Relaxed structures: LiAlH4

One point defect at a time was put into strained LiAlH4: H vacancy (site 1 of 2); Al vacancy. The perfect cell has 48 atoms. Its lattice was held, and the atoms relaxed.

LiAlH4 (Cmm2), under +0.75% of biaxial strain in the (110) plane, relaxed in PBEsol (GPAW):
{"group": "Cmm2", "cell": {"a": 5.615, "b": 5.708, "c": 4.036}, "sites": [["Al", "2a", 0, 0, 0.0006], ["H", "4d", 0.2383, 0, 0.2315], ["H", "4e", 0, 0.2317, 0.7636], ["Li", "2b", 0, 0.5, 0.5093]]}

A neutral H vacancy (site 1 of 2) in LiAlH4 (Cmm2), under +0.75% of biaxial strain in the (110) plane, 48-atom cell, spin-polarized, relaxed in PBEsol (GPAW):
47
Lattice="-8.0718 0 0 -4.0359 -5.7076 5.6149 -4.0359 5.7076 5.6149" pbc="T T T"
Al -4.081 -0.002 0.231
H -2.869 -0.002 1.375
H -7.869 -0.002 1.472
Li -9.296 -0.002 2.557
H -9.253 -1.764 2.839
H -9.253 1.761 2.839
H -4.789 -1.698 3.061
H -4.789 1.694 3.061
H -10.864 -3.263 3.981
H -7.101 -2.954 3.979
H -7.336 -0.002 3.975
H -7.101 2.95 3.979
H -10.864 3.259 3.981
Li -5.348 -0.002 4.052
H -5.169 -4.426 5.064
H -5.169 4.423 5.064
H -9.083 -1.319 5.448
Al -8.128 -0.002 5.449
H -9.083 1.315 5.448
Li -5.932 -2.781 5.461
Li -5.932 2.777 5.461
Li -10.041 -2.884 5.584
H -4.974 -1.198 5.59
H -4.974 1.194 5.59
Li -10.041 2.88 5.584
H -9.037 -4.371 6.035
H -9.037 4.367 6.035
H -6.868 -0.002 6.612
Al -12.861 -0.002 6.825
H -11.321 -3.004 6.904
H -7.027 -2.904 6.932
H -7.027 2.9 6.932
H -11.321 3 6.904
H -11.205 -0.002 7.111
H -13.034 -1.358 8.162
H -8.639 -1.305 8.195
H -8.639 1.301 8.195
H -13.034 1.355 8.162
Al -12.14 -2.804 8.304
Al -7.822 -2.77 8.343
Al -12.14 2.8 8.304
Al -7.822 2.767 8.343
Li -7.147 -0.002 8.44
Li -10.15 -0.002 8.74
H -11.535 -0.002 9.956
H -14.987 -0.002 10.255
Al -8.28 -0.002 11.139

A neutral Al vacancy in LiAlH4 (Cmm2), under +0.75% of biaxial strain in the (110) plane, 48-atom cell, spin-polarized, relaxed in PBEsol (GPAW):
{"group": "Imm2", "cell": {"a": 11.23, "b": 11.415, "c": 8.072}, "sites": [["Al", "2a", 0, 0, 0.4992], ["Al", "2b", 0, 0.5, 0.0033], ["Al", "2b", 0, 0.5, 0.4956], ["Al", "8e", 0.245, 0.2438, 0.4999], ["H", "4c", 0.0703, 0, 0.9321], ["H", "4c", 0.1182, 0, 0.3812], ["H", "4c", 0.1194, 0.5, 0.8852], ["H", "4c", 0.1209, 0.5, 0.3819], ["H", "4d", 0, 0.0702, 0.0721], ["H", "4d", 0, 0.1151, 0.6202], ["H", "4d", 0, 0.3825, 0.1204], ["H", "4d", 0, 0.3832, 0.6147], ["H", "8e", 0.1287, 0.2439, 0.3775], ["H", "8e", 0.1322, 0.254, 0.8911], ["H", "8e", 0.2438, 0.1304, 0.6244], ["H", "8e", 0.248, 0.3633, 0.6121], ["Li", "4c", 0.2308, 0, 0.7728], ["Li", "4c", 0.2483, 0, 0.2354], ["Li", "4d", 0, 0.2332, 0.2206], ["Li", "4d", 0, 0.2495, 0.7545]]}
